Relaxed structures: RaMoF6

In RaMoF6, every Mo atom was replaced by Ti, V or Cr. Each began in the structure of RaMoF6, and the atoms and the lattice relaxed within its symmetry.

RaMoF6 (R-3m), spin-polarized, relaxed in PBEsol (VASP):
{"group": "R-3m", "cell": {"a": 7.594, "c": 7.435}, "sites": [["F", "18h", 0.0977, 0.5488, 0.3276], ["Mo", "3b", 0, 0, 0.5], ["Ra", "3a", 0, 0, 0]]}

RaTiF6 (R-3m), relaxed in PBEsol (VASP):
{"group": "R-3m", "cell": {"a": 7.5, "c": 7.322}, "sites": [["F", "18h", 0.1027, 0.5514, 0.3207], ["Ra", "3a", 0, 0, 0], ["Ti", "3b", 0, 0, 0.5]]}

RaVF6 (R-3m), spin-polarized, relaxed in PBEsol (VASP):
{"group": "R-3m", "cell": {"a": 7.476, "c": 7.24}, "sites": [["F", "18h", 0.1036, 0.5518, 0.3184], ["Ra", "3a", 0, 0, 0], ["V", "3b", 0, 0, 0.5]]}

RaCrF6 (R-3m), spin-polarized, relaxed in PBEsol (VASP):
{"group": "R-3m", "cell": {"a": 7.443, "c": 7.205}, "sites": [["Cr", "3b", 0, 0, 0.5], ["F", "18h", 0.1052, 0.5526, 0.3177], ["Ra", "3a", 0, 0, 0]]}

RaCrF6 (R-3m), held on the lattice of RaMoF6, spin-polarized, relaxed in r2SCAN (VASP):
{"group": "R-3m", "cell": {"a": 7.645, "c": 7.461}, "sites": [["Cr", "3b", 0, 0, 0.5], ["F", "18h", 0.1095, 0.5547, 0.3134], ["Ra", "3a", 0, 0, 0]]}

RaCrF6 (R-3m), held on the lattice of RaMoF6, spin-polarized, relaxed in PBEsol (VASP):
{"group": "R-3m", "cell": {"a": 7.594, "c": 7.436}, "sites": [["Cr", "3b", 0, 0, 0.5], ["F", "18h", 0.109, 0.5545, 0.314], ["Ra", "3a", 0, 0, 0]]}
